Relaxed structures: Pm-3m ErMg(100) on Pm-3m BaZrO3(100)

5 cells of ErMg(100) on 4 of BaZrO3(100), with [02-1] along [010]; the film is strained by +0.1% and +0.1% in the plane and +0.0% along its normal. The learned potential PET-MAD placed the film on the substrate, for up to three pairs of terminations. DFT then relaxed up to 6 Å on each side of the interface, with the rest of the substrate held and the rest of the film rigid, and the same atoms of each slab alone.

The interface (20 Ba, 20 Er, 20 Mg, 60 O and 20 Zr atoms), relaxed in r2SCAN+rVV10:
140
Lattice="8.3894 0 0 0 8.3894 0 0 0 48" pbc="T T F"
O 2.089 2.092 6.689
O 6.283 2.092 6.689
O 2.089 6.287 6.689
O 6.283 6.287 6.689
Ba 0.007 0.002 6.84
Ba 4.201 0.002 6.84
Ba 0.007 4.197 6.84
Ba 4.201 4.197 6.84
Zr 2.098 2.097 8.731
Zr 6.293 2.097 8.731
Zr 2.098 6.291 8.731
Zr 6.293 6.291 8.731
O 4.193 2.091 8.757
O 8.388 2.091 8.757
O 2.095 4.192 8.757
O 6.29 4.192 8.757
O 4.193 6.285 8.757
O 8.388 6.285 8.757
O 2.095 8.387 8.757
O 6.29 8.387 8.757
Ba 0 -0.001 10.904
Ba 4.195 -0.001 10.904
O 2.097 2.096 10.882
O 6.292 2.096 10.882
Ba 0 4.194 10.904
Ba 4.195 4.194 10.904
O 2.097 6.29 10.882
O 6.292 6.29 10.882
O 2.097 0 12.971
O 6.292 0 12.971
O 0 2.097 12.971
Zr 2.097 2.097 12.971
O 4.195 2.097 12.971
Zr 6.292 2.097 12.971
O 2.097 4.195 12.971
O 6.292 4.195 12.971
O 0 6.292 12.971
Zr 2.097 6.292 12.971
O 4.195 6.292 12.971
Zr 6.292 6.292 12.971
Ba 0 0 15.068
Ba 4.195 0 15.068
O 2.097 2.097 15.068
O 6.292 2.097 15.068
Ba 0 4.195 15.068
Ba 4.195 4.195 15.068
O 2.097 6.292 15.068
O 6.292 6.292 15.068
O 2.097 0 17.166
O 6.292 0 17.166
O 0 2.097 17.166
Zr 2.097 2.097 17.166
O 4.195 2.097 17.166
Zr 6.292 2.097 17.166
O 2.097 4.195 17.166
O 6.292 4.195 17.166
O 0 6.292 17.166
Zr 2.097 6.292 17.166
O 4.195 6.292 17.166
Zr 6.292 6.292 17.166
Ba 0 0 19.263
Ba 4.195 0 19.263
O 2.097 2.097 19.263
O 6.292 2.097 19.263
Ba 0 4.195 19.263
Ba 4.195 4.195 19.263
O 2.097 6.292 19.263
O 6.292 6.292 19.263
O 6.272 0.006 21.337
O 0.002 2.095 21.274
Zr 2.084 2.077 21.341
O 2.131 8.383 21.317
Zr 6.325 2.088 21.361
O 2.084 4.189 21.384
O 6.316 4.204 21.434
Zr 2.086 6.295 21.355
O 4.191 6.277 21.398
Zr 6.293 6.309 21.382
O 8.378 6.309 21.38
O 4.207 2.109 21.452
Ba 4.205 4.163 23.331
Ba 4.207 0.017 23.436
O 1.937 2.002 23.418
O 6.499 2.03 23.482
Ba 0.017 4.164 23.451
O 2.008 6.346 23.453
O 6.266 6.466 23.529
Ba 8.371 8.351 23.514
O 4.261 2.212 25.436
O 2.43 4.131 25.397
Zr 2.244 1.963 25.465
O 5.912 4.278 25.521
Zr 1.96 6.104 25.524
Zr 6.389 2.25 25.576
O 2.27 8.286 25.566
O 8.271 6.067 25.731
Zr 6.085 6.375 25.665
O 6.207 0.124 25.813
O 0.134 2.353 25.761
O 4.038 6.269 26.074
Er 4.12 4.078 27.007
Er 2.932 7.832 27.736
Er 0.576 2.526 27.992
Er 8.17 5.958 28.011
Er 6.241 0.396 28.085
Mg 6.481 3.366 29.47
Mg 3.519 1.904 29.554
Mg 2.197 5.031 29.593
Mg 5.258 6.31 29.566
Mg 0.413 8.362 29.848
Er 6.095 0.74 31.509
Er 0.971 2.573 31.536
Er 7.815 5.791 31.534
Er 2.868 7.568 31.541
Er 4.401 4.133 31.711
Mg 3.59 1.644 33.392
Mg 6.946 3.322 33.392
Mg 1.912 4.999 33.392
Mg 5.268 6.677 33.392
Mg 0.234 8.355 33.392
Er 6.107 0.805 35.266
Er 1.073 2.483 35.266
Er 4.429 4.16 35.266
Er 7.785 5.838 35.266
Er 2.751 7.516 35.266
Mg 3.592 1.643 37.163
Mg 6.948 3.321 37.163
Mg 1.915 4.999 37.163
Mg 5.27 6.677 37.163
Mg 0.237 8.355 37.163
Er 6.108 0.803 39.098
Er 1.074 2.481 39.098
Er 4.43 4.158 39.098
Er 7.785 5.836 39.098
Er 2.752 7.514 39.098
Mg 3.593 1.642 41.08
Mg 6.949 3.32 41.08
Mg 1.915 4.997 41.08
Mg 5.271 6.675 41.08
Mg 0.237 8.353 41.08

The strained slab of Pm-3m ErMg(100) alone (20 Er and 20 Mg atoms), relaxed in r2SCAN+rVV10:
40
Lattice="8.3894 0 0 0 8.3894 0 0 0 26.88" pbc="T T F"
Er 6.086 0.812 7.042
Er 1.052 2.49 7.042
Er 4.408 4.168 7.042
Er 7.764 5.846 7.042
Er 2.73 7.524 7.042
Mg 3.569 1.651 8.802
Mg 6.925 3.329 8.802
Mg 1.891 5.007 8.802
Mg 5.247 6.685 8.802
Mg 0.213 8.363 8.802
Er 6.086 0.812 10.621
Er 1.052 2.49 10.621
Er 4.408 4.168 10.621
Er 7.764 5.846 10.621
Er 2.73 7.524 10.621
Mg 3.569 1.651 12.458
Mg 6.925 3.329 12.458
Mg 1.891 5.007 12.458
Mg 5.247 6.685 12.458
Mg 0.213 8.363 12.458
Er 6.086 0.812 14.332
Er 1.052 2.49 14.332
Er 4.408 4.168 14.332
Er 7.764 5.846 14.332
Er 2.73 7.524 14.332
Mg 3.571 1.651 16.229
Mg 6.927 3.328 16.229
Mg 1.893 5.006 16.229
Mg 5.249 6.684 16.229
Mg 0.216 8.362 16.229
Er 6.086 0.81 18.164
Er 1.053 2.488 18.164
Er 4.409 4.166 18.164
Er 7.764 5.844 18.164
Er 2.731 7.521 18.164
Mg 3.572 1.649 20.146
Mg 6.928 3.327 20.146
Mg 1.894 5.005 20.146
Mg 5.25 6.683 20.146
Mg 0.216 8.361 20.146

The interface (20 Ba, 20 Er, 20 Mg, 60 O and 20 Zr atoms), relaxed in r2SCAN+rVV10:
140
Lattice="8.3894 0 0 0 8.3894 0 0 0 50.4" pbc="T T F"
O 0.002 2.095 7.67
Zr 2.095 2.093 7.698
O 4.197 2.095 7.67
Zr 6.29 2.093 7.698
O 2.101 4.192 7.671
O 6.295 4.192 7.671
O 0.002 6.289 7.67
Zr 2.095 6.288 7.698
O 4.197 6.289 7.67
Zr 6.29 6.288 7.698
O 2.101 8.387 7.671
O 6.295 8.387 7.671
Ba 4.193 4.192 9.605
Ba 8.387 4.192 9.605
Ba 4.193 8.387 9.605
Ba 8.387 8.387 9.605
O 2.1 2.096 9.68
O 6.294 2.096 9.68
O 2.1 6.29 9.68
O 6.294 6.29 9.68
O 0.001 2.095 11.791
Zr 2.095 2.096 11.8
O 4.196 2.095 11.791
Zr 6.29 2.096 11.8
O 2.1 4.194 11.793
O 6.295 4.194 11.793
O 0.001 6.289 11.791
Zr 2.095 6.291 11.8
O 4.196 6.289 11.791
Zr 6.29 6.291 11.8
O 2.1 8.388 11.793
O 6.295 8.388 11.793
Ba 0 0 13.875
Ba 4.195 0 13.875
O 2.097 2.097 13.875
O 6.292 2.097 13.875
Ba 0 4.195 13.875
Ba 4.195 4.195 13.875
O 2.097 6.292 13.875
O 6.292 6.292 13.875
O 2.097 0 15.973
O 6.292 0 15.973
O 0 2.097 15.973
Zr 2.097 2.097 15.973
O 4.195 2.097 15.973
Zr 6.292 2.097 15.973
O 2.097 4.195 15.973
O 6.292 4.195 15.973
O 0 6.292 15.973
Zr 2.097 6.292 15.973
O 4.195 6.292 15.973
Zr 6.292 6.292 15.973
Ba 0 0 18.07
Ba 4.195 0 18.07
O 2.097 2.097 18.07
O 6.292 2.097 18.07
Ba 0 4.195 18.07
Ba 4.195 4.195 18.07
O 2.097 6.292 18.07
O 6.292 6.292 18.07
O 2.097 0 20.168
O 6.292 0 20.168
O 0 2.097 20.168
Zr 2.097 2.097 20.168
O 4.195 2.097 20.168
Zr 6.292 2.097 20.168
O 2.097 4.195 20.168
O 6.292 4.195 20.168
O 0 6.292 20.168
Zr 2.097 6.292 20.168
O 4.195 6.292 20.168
Zr 6.292 6.292 20.168
Ba 0 0 22.241
Ba 4.194 0 22.245
Ba 0 4.195 22.245
Ba 4.194 4.195 22.239
O 2.094 2.072 22.27
O 6.318 2.096 22.27
O 2.071 6.295 22.27
O 6.294 6.319 22.27
O 4.208 2.086 24.322
O 2.084 4.181 24.323
O 6.303 4.21 24.323
O 4.179 6.305 24.324
O 6.286 0.014 24.384
O 0.012 2.103 24.385
Zr 2.102 2.084 24.372
Zr 6.305 2.104 24.372
Zr 2.082 6.288 24.372
Zr 6.286 6.307 24.371
O 8.375 6.289 24.385
O 2.101 8.377 24.386
Ba 4.193 4.196 26.211
Ba 4.196 0.003 26.327
Ba 8.387 4.196 26.325
Ba 8.387 0.002 26.385
O 2.229 2.092 26.505
O 6.295 2.229 26.504
O 2.088 6.162 26.505
O 6.161 6.299 26.504
Er 2.492 2.027 28.647
Er 6.36 2.5 28.646
Er 2.018 5.9 28.646
Er 5.896 6.363 28.645
Er 8.382 0.013 29.688
Mg 4.186 4.205 30.567
Mg 5.55 0.65 30.908
Mg 0.636 2.851 30.901
Mg 7.736 5.588 30.931
Mg 2.814 7.75 30.919
Er 8.381 0.016 32.82
Er 3.254 1.826 32.8
Er 6.567 3.273 32.797
Er 1.806 5.137 32.807
Er 5.118 6.587 32.804
Mg 5.864 0.851 34.628
Mg 0.831 2.529 34.628
Mg 4.186 4.207 34.628
Mg 7.542 5.885 34.628
Mg 2.509 7.563 34.628
Er 8.381 0.013 36.502
Er 3.348 1.69 36.502
Er 6.703 3.368 36.502
Er 1.67 5.046 36.502
Er 5.026 6.724 36.502
Mg 5.867 0.851 38.4
Mg 0.833 2.529 38.4
Mg 4.189 4.207 38.4
Mg 7.545 5.885 38.4
Mg 2.511 7.562 38.4
Er 8.382 0.01 40.334
Er 3.348 1.688 40.334
Er 6.704 3.366 40.334
Er 1.67 5.044 40.334
Er 5.026 6.722 40.334
Mg 5.867 0.849 42.317
Mg 0.834 2.527 42.317
Mg 4.189 4.205 42.317
Mg 7.545 5.883 42.317
Mg 2.511 7.561 42.317

The interface (20 Ba, 20 Er, 20 Mg, 60 O and 20 Zr atoms), relaxed in r2SCAN+rVV10:
140
Lattice="8.3894 0 0 0 8.3894 0 0 0 48" pbc="T T F"
O 2.089 2.092 6.804
O 6.283 2.092 6.804
O 2.089 6.287 6.804
O 6.283 6.287 6.804
Ba 0.007 0.002 6.954
Ba 4.201 0.002 6.954
Ba 0.007 4.197 6.954
Ba 4.201 4.197 6.954
Zr 2.098 2.097 8.846
Zr 6.293 2.097 8.846
Zr 2.098 6.291 8.846
Zr 6.293 6.291 8.846
O 4.193 2.091 8.872
O 8.388 2.091 8.872
O 2.095 4.192 8.872
O 6.29 4.192 8.872
O 4.193 6.285 8.872
O 8.388 6.285 8.872
O 2.095 8.387 8.872
O 6.29 8.387 8.872
Ba 0 -0.001 11.019
Ba 4.195 -0.001 11.019
O 2.097 2.096 10.997
O 6.292 2.096 10.997
Ba 0 4.194 11.019
Ba 4.195 4.194 11.019
O 2.097 6.29 10.997
O 6.292 6.29 10.997
O 2.097 0 13.086
O 6.292 0 13.086
O 0 2.097 13.086
Zr 2.097 2.097 13.086
O 4.195 2.097 13.086
Zr 6.292 2.097 13.086
O 2.097 4.195 13.086
O 6.292 4.195 13.086
O 0 6.292 13.086
Zr 2.097 6.292 13.086
O 4.195 6.292 13.086
Zr 6.292 6.292 13.086
Ba 0 0 15.184
Ba 4.195 0 15.184
O 2.097 2.097 15.184
O 6.292 2.097 15.184
Ba 0 4.195 15.184
Ba 4.195 4.195 15.184
O 2.097 6.292 15.184
O 6.292 6.292 15.184
O 2.097 0 17.281
O 6.292 0 17.281
O 0 2.097 17.281
Zr 2.097 2.097 17.281
O 4.195 2.097 17.281
Zr 6.292 2.097 17.281
O 2.097 4.195 17.281
O 6.292 4.195 17.281
O 0 6.292 17.281
Zr 2.097 6.292 17.281
O 4.195 6.292 17.281
Zr 6.292 6.292 17.281
Ba 0 0 19.378
Ba 4.195 0 19.378
O 2.097 2.097 19.378
O 6.292 2.097 19.378
Ba 0 4.195 19.378
Ba 4.195 4.195 19.378
O 2.097 6.292 19.378
O 6.292 6.292 19.378
O 0.007 2.076 21.393
O 8.384 6.315 21.387
O 6.263 0.008 21.479
Zr 2.087 2.086 21.467
O 4.203 2.123 21.511
Zr 6.313 2.097 21.465
O 2.072 4.188 21.494
O 6.32 4.202 21.493
Zr 2.078 6.294 21.467
O 4.189 6.268 21.516
Zr 6.304 6.303 21.469
O 2.129 8.383 21.476
Ba 4.197 4.193 23.505
Ba 4.2 0.005 23.557
O 1.971 2.041 23.583
O 6.498 2.121 23.58
Ba 0.003 4.198 23.562
O 1.879 6.272 23.577
O 6.431 6.347 23.583
Ba 0 8.382 23.672
O 4.255 2.057 25.308
O 4.138 6.34 25.265
Zr 2.275 2.002 25.619
Zr 6.353 2.239 25.625
Zr 2.051 6.146 25.624
Zr 6.113 6.379 25.622
O 6.253 0.09 25.742
O 2.515 4.151 25.736
O 5.877 4.237 25.745
O 2.142 8.301 25.746
O 0.091 2.331 25.756
O 8.302 6.06 25.754
Mg 4.194 4.16 27.152
Mg 0.379 2.48 27.842
Mg 8.027 5.92 27.835
Mg 5.922 0.381 27.864
Mg 2.473 8.001 27.868
Er 3.329 1.845 29.762
Er 6.529 3.288 29.761
Er 1.872 5.09 29.753
Er 5.069 6.533 29.752
Er 0.004 -0.001 29.962
Mg 5.804 0.785 31.625
Mg 0.809 2.588 31.626
Mg 7.591 5.795 31.625
Mg 2.594 7.592 31.622
Mg 4.199 4.191 31.736
Er 3.36 1.673 33.462
Er 6.716 3.351 33.462
Er 1.682 5.029 33.462
Er 5.038 6.707 33.462
Er 0.004 8.385 33.462
Mg 5.877 0.834 35.336
Mg 0.843 2.512 35.336
Mg 4.199 4.19 35.336
Mg 7.555 5.868 35.336
Mg 2.521 7.546 35.336
Er 3.357 1.673 37.267
Er 6.712 3.35 37.267
Er 1.679 5.028 37.267
Er 5.034 6.706 37.267
Er 0.001 8.384 37.267
Mg 5.879 0.836 39.191
Mg 0.845 2.514 39.191
Mg 4.201 4.192 39.191
Mg 7.557 5.87 39.191
Mg 2.523 7.548 39.191
Er 3.361 1.672 41.058
Er 6.717 3.349 41.058
Er 1.683 5.027 41.058
Er 5.039 6.705 41.058
Er 0.005 8.383 41.058

The strained slab of Pm-3m ErMg(100) alone (20 Er and 20 Mg atoms), relaxed in r2SCAN+rVV10:
40
Lattice="8.3894 0 0 0 8.3894 0 0 0 26.88" pbc="T T F"
Mg 5.879 0.84 6.862
Mg 0.851 2.516 6.859
Mg 4.216 4.193 6.863
Mg 7.555 5.869 6.861
Mg 2.536 7.553 6.861
Er 3.366 1.678 8.861
Er 6.727 3.354 8.861
Er 1.69 5.034 8.858
Er 5.046 6.712 8.861
Er 0.013 8.387 8.859
Mg 5.885 0.839 10.73
Mg 0.852 2.516 10.73
Mg 4.207 4.194 10.729
Mg 7.564 5.872 10.73
Mg 2.529 7.55 10.73
Er 0.012 -0.001 12.563
Er 3.368 1.677 12.563
Er 6.724 3.355 12.563
Er 1.69 5.033 12.563
Er 5.046 6.711 12.563
Mg 5.885 0.838 14.437
Mg 0.851 2.516 14.437
Mg 4.207 4.194 14.437
Mg 7.563 5.872 14.437
Mg 2.529 7.55 14.437
Er 3.365 1.677 16.367
Er 6.72 3.354 16.367
Er 1.687 5.032 16.367
Er 5.042 6.71 16.367
Er 0.009 8.388 16.367
Mg 5.887 0.84 18.291
Mg 0.853 2.518 18.291
Mg 4.209 4.196 18.291
Mg 7.565 5.874 18.291
Mg 2.531 7.552 18.291
Er 3.369 1.675 20.158
Er 6.725 3.353 20.158
Er 1.691 5.031 20.158
Er 5.047 6.709 20.158
Er 0.013 8.387 20.158
